Relaxed crystal structures

Cu3GaS4 (Pmn21), relaxed in r2SCAN:
{"group": "Pmn2_1", "cell": {"a": 7.326, "b": 6.355, "c": 6.17}, "sites": [["Ga", "2a", 0, 0.165, 0], ["Cu", "2a", 0, 0.8364, 0.5046], ["Cu", "4b", 0.2494, 0.3337, 0.5041], ["S", "2a", 0, 0.167, 0.3725], ["S", "2a", 0, 0.8267, 0.8694], ["S", "4b", 0.2472, 0.6659, 0.3698]]}

Cu3GaSe4 (Pmn21), relaxed in r2SCAN:
{"group": "Pmn2_1", "cell": {"a": 7.704, "b": 6.697, "c": 6.505}, "sites": [["Ga", "2a", 0, 0.1651, 0], ["Cu", "2a", 0, 0.8365, 0.504], ["Cu", "4b", 0.2496, 0.3335, 0.5044], ["Se", "2a", 0, 0.1668, 0.3742], ["Se", "2a", 0, 0.8258, 0.868], ["Se", "4b", 0.2457, 0.6644, 0.3691]]}

Cu3GaTe4 (Pmn21), relaxed in r2SCAN:
{"group": "Pmn2_1", "cell": {"a": 8.26, "b": 7.202, "c": 7}, "sites": [["Ga", "2a", 0, 0.1637, 0], ["Cu", "2a", 0, 0.8337, 0.5014], ["Cu", "4b", 0.2494, 0.3334, 0.5025], ["Te", "2a", 0, 0.1644, 0.3783], ["Te", "2a", 0, 0.8216, 0.8633], ["Te", "4b", 0.2436, 0.6616, 0.3649]]}

Cu3AlTe4 (Pmn21), relaxed in r2SCAN:
{"group": "Pmn2_1", "cell": {"a": 8.271, "b": 7.204, "c": 7.018}, "sites": [["Al", "2a", 0, 0.1637, 0], ["Cu", "2a", 0, 0.8343, 0.5028], ["Cu", "4b", 0.2493, 0.334, 0.5037], ["Te", "2a", 0, 0.1649, 0.3776], ["Te", "2a", 0, 0.8215, 0.8643], ["Te", "4b", 0.2438, 0.6626, 0.3659]]}

CuGeP2 (Pmc21), relaxed in r2SCAN:
{"group": "Pmc2_1", "cell": {"a": 3.574, "b": 6.575, "c": 6.3}, "sites": [["Ge", "2a", 0, 0.1624, 0], ["Cu", "2b", 0.5, 0.6655, 0.0089], ["P", "2a", 0, 0.1722, 0.3749], ["P", "2b", 0.5, 0.6541, 0.3672]]}

Cu2Ge2AsP3 (Pmn21), relaxed in r2SCAN:
{"group": "Pmn2_1", "cell": {"a": 7.143, "b": 6.688, "c": 6.394}, "sites": [["Ge", "2a", 0, 0.1627, 0], ["Ge", "2a", 0, 0.8316, 0.5091], ["Cu", "4b", 0.2681, 0.3427, 0.5234], ["As", "2a", 0, 0.1774, 0.3865], ["P", "2a", 0, 0.8324, 0.8781], ["P", "4b", 0.2501, 0.6526, 0.376]]}

Cu2CdZnTe4 (Pmn21), relaxed in r2SCAN:
{"group": "Pmn2_1", "cell": {"a": 8.548, "b": 7.316, "c": 7.184}, "sites": [["Cd", "2a", 0, 0.1656, 0], ["Zn", "2a", 0, 0.8255, 0.4967], ["Cu", "4b", 0.2499, 0.3351, 0.4946], ["Te", "2a", 0, 0.1711, 0.3904], ["Te", "2a", 0, 0.8046, 0.8622], ["Te", "4b", 0.2392, 0.6523, 0.3479]]}

Cu7Ge (Pmn21), relaxed in r2SCAN:
{"group": "Pmn2_1", "cell": {"a": 8.374, "b": 5.124, "c": 4.419}, "sites": [["Ge", "2a", 0, 0.1244, 0], ["Cu", "2a", 0, 0.6261, 0.0011], ["Cu", "2a", 0, 0.3798, 0.5006], ["Cu", "2a", 0, 0.8716, 0.5002], ["Cu", "4b", 0.2503, 0.1267, 0.3334], ["Cu", "4b", 0.2509, 0.6239, 0.3357]]}

Cu3SiAsSe3 (Pmn21), relaxed in r2SCAN:
{"group": "Pmn2_1", "cell": {"a": 7.441, "b": 6.698, "c": 6.55}, "sites": [["Si", "2a", 0, 0.1708, 0], ["Cu", "2a", 0, 0.8476, 0.4925], ["Cu", "4b", 0.2515, 0.3288, 0.497], ["As", "2a", 0, 0.1694, 0.359], ["Se", "2a", 0, 0.8495, 0.8605], ["Se", "4b", 0.2519, 0.6659, 0.367]]}

Cu2Si2As3P (Pmn21), relaxed in r2SCAN:
{"group": "Pmn2_1", "cell": {"a": 7.203, "b": 6.772, "c": 6.406}, "sites": [["Si", "2a", 0, 0.154, 0], ["Si", "2a", 0, 0.8426, 0.5101], ["Cu", "4b", 0.2698, 0.3273, 0.5088], ["As", "2a", 0, 0.1686, 0.3756], ["P", "2a", 0, 0.8452, 0.8664], ["As", "4b", 0.2495, 0.659, 0.3777]]}

Cu2Si2As3P (Pmn21), relaxed in r2SCAN:
{"group": "Pmn2_1", "cell": {"a": 7.082, "b": 6.816, "c": 6.457}, "sites": [["Cu", "2a", 0, 0.1473, 0], ["Cu", "2a", 0, 0.8335, 0.521], ["Si", "4b", 0.2553, 0.3372, 0.4882], ["As", "2a", 0, 0.1536, 0.3665], ["P", "2a", 0, 0.8369, 0.8705], ["As", "4b", 0.2508, 0.6636, 0.3602]]}

Cu2Si2As3P (C2), relaxed in r2SCAN:
{"group": "C2", "cell": {"a": 11.921, "b": 5.561, "c": 5.337, "beta": 117.54}, "sites": [["P", "2a", 0, 0.25, 0], ["As", "2b", 0, 0.7417, 0.5], ["As", "4c", 0.2506, 0.2405, 0.7617], ["Cu", "4c", 0.1163, 0.0058, 0.8775], ["Si", "4c", 0.1245, 0.4879, 0.3689]]}

Cu2Si2As3P (P21/m), relaxed in r2SCAN:
{"group": "P2_1/m", "cell": {"a": 7.037, "b": 3.866, "c": 11.881, "beta": 91.11}, "sites": [["Cu", "2e", 0.1352, 0.75, 0.0302], ["Cu", "2e", 0.6237, 0.75, 0.0344], ["P", "2e", 0.1346, 0.25, 0.1201], ["As", "2e", 0.6248, 0.25, 0.1482], ["Si", "2e", 0.3533, 0.25, 0.2594], ["Si", "2e", 0.9106, 0.25, 0.2521], ["As", "2e", 0.3099, 0.75, 0.3806], ["As", "2e", -0.0468, 0.75, 0.3738]]}

Cu2Si2As3P (Cmm2), relaxed in r2SCAN:
{"group": "Cmm2", "cell": {"a": 7.192, "b": 7.402, "c": 5.839}, "sites": [["Si", "4d", 0.2488, 0, 0], ["Cu", "4e", 0, 0.232, 0.482], ["P", "2a", 0, 0, 0.2343], ["As", "2b", 0, 0.5, 0.2578], ["As", "4c", 0.25, 0.25, 0.7464]]}
